Relaxed structures: NbS2

A uniaxial stress strained NbS2 along [11-20]. Positive strain is tensile. The atoms and the rest of the lattice relaxed, so that the only stress is the imposed one.

NbS2 (P63/mmc), -1% uniaxial strain along [11-20], relaxed in r2SCAN+D3(BJ):
{"group": "Cmcm", "cell": {"a": 3.318, "b": 5.821, "c": 23.604}, "sites": [["Nb", "4a", 0, 0, 0], ["Nb", "4c", 0, 0.0046, 0.75], ["S", "8f", 0, 0.3318, 0.0651], ["S", "8f", 0, 0.3368, 0.6844]]}

NbS2 (P63/mmc), -1% uniaxial strain along [11-20], relaxed in rVV10:
{"group": "Cmcm", "cell": {"a": 3.358, "b": 5.892, "c": 23.785}, "sites": [["Nb", "4a", 0, 0, 0], ["Nb", "4c", 0, 0.0038, 0.75], ["S", "8f", 0, 0.3319, 0.0656], ["S", "8f", 0, 0.3361, 0.684]]}

NbS2 (P63/mmc), -1% uniaxial strain along [11-20], relaxed in HSE06+D3(BJ):
{"group": "Cmcm", "cell": {"a": 3.254, "b": 5.708, "c": 22.594}, "sites": [["Nb", "4a", 0, 0, 0], ["Nb", "4c", 0, 0.0047, 0.75], ["S", "8f", 0, 0.3322, 0.0684], ["S", "8f", 0, 0.3373, 0.6816]]}

NbS2 (P63/mmc), -2% uniaxial strain along [11-20], relaxed in r2SCAN+D3(BJ):
{"group": "Cmcm", "cell": {"a": 3.284, "b": 5.839, "c": 23.633}, "sites": [["Nb", "4a", 0, 0, 0], ["Nb", "4c", 0, 0.0116, 0.75], ["S", "8f", 0, 0.3303, 0.0652], ["S", "8f", 0, 0.3426, 0.6844]]}

NbS2 (P63/mmc), -2% uniaxial strain along [11-20], relaxed in rVV10:
{"group": "Cmcm", "cell": {"a": 3.324, "b": 5.91, "c": 23.833}, "sites": [["Nb", "4a", 0, 0, 0], ["Nb", "4c", 0, 0.0101, 0.75], ["S", "8f", 0, 0.3305, 0.0657], ["S", "8f", 0, 0.3413, 0.684]]}

NbS2 (P63/mmc), -2% uniaxial strain along [11-20], relaxed in HSE06+D3(BJ):
{"group": "Cmcm", "cell": {"a": 3.221, "b": 5.724, "c": 22.623}, "sites": [["Nb", "4a", 0, 0, 0], ["Nb", "4c", 0, 0.009, 0.75], ["S", "8f", 0, 0.3308, 0.0685], ["S", "8f", 0, 0.3409, 0.6815]]}

NbS2 (P63/mmc), -3% uniaxial strain along [11-20], relaxed in r2SCAN+D3(BJ):
{"group": "Cmcm", "cell": {"a": 3.251, "b": 5.856, "c": 23.668}, "sites": [["Nb", "4a", 0, 0, 0], ["Nb", "4c", 0, 0.0167, 0.75], ["S", "8f", 0, 0.3289, 0.0653], ["S", "8f", 0, 0.3467, 0.6843]]}

NbS2 (P63/mmc), -3% uniaxial strain along [11-20], relaxed in rVV10:
{"group": "Cmcm", "cell": {"a": 3.29, "b": 5.926, "c": 23.876}, "sites": [["Nb", "4a", 0, 0, 0], ["Nb", "4c", 0, 0.0163, 0.75], ["S", "8f", 0, 0.329, 0.0658], ["S", "8f", 0, 0.3465, 0.6839]]}

NbS2 (P63/mmc), -3% uniaxial strain along [11-20], relaxed in HSE06+D3(BJ):
{"group": "Cmcm", "cell": {"a": 3.188, "b": 5.741, "c": 22.64}, "sites": [["Nb", "4a", 0, 0, 0], ["Nb", "4c", 0, 0.0137, 0.75], ["S", "8f", 0, 0.3294, 0.0686], ["S", "8f", 0, 0.3446, 0.6814]]}

NbS2 (P63/mmc), -3% uniaxial strain along [11-20], other dimensions held, relaxed in r2SCAN+D3(BJ):
{"group": "Cmcm", "cell": {"a": 3.251, "b": 5.804, "c": 23.575}, "sites": [["Nb", "4a", 0, 0, 0], ["Nb", "4c", 0, 0.0125, 0.75], ["S", "8f", 0, 0.3299, 0.0658], ["S", "8f", 0, 0.3432, 0.6839]]}

NbS2 (P63/mmc), -3% uniaxial strain along [11-20], other dimensions held, relaxed in rVV10:
{"group": "Cmcm", "cell": {"a": 3.29, "b": 5.875, "c": 23.749}, "sites": [["Nb", "4a", 0, 0, 0], ["Nb", "4c", 0, 0.0105, 0.75], ["S", "8f", 0, 0.33, 0.0663], ["S", "8f", 0, 0.3414, 0.6834]]}

NbS2 (P63/mmc), -3% uniaxial strain along [11-20], other dimensions held, relaxed in HSE06+D3(BJ):
{"group": "Cmcm", "cell": {"a": 3.188, "b": 5.693, "c": 22.583}, "sites": [["Nb", "4a", 0, 0, 0], ["Nb", "4c", 0, 0.0105, 0.75], ["S", "8f", 0, 0.3303, 0.0691], ["S", "8f", 0, 0.342, 0.681]]}
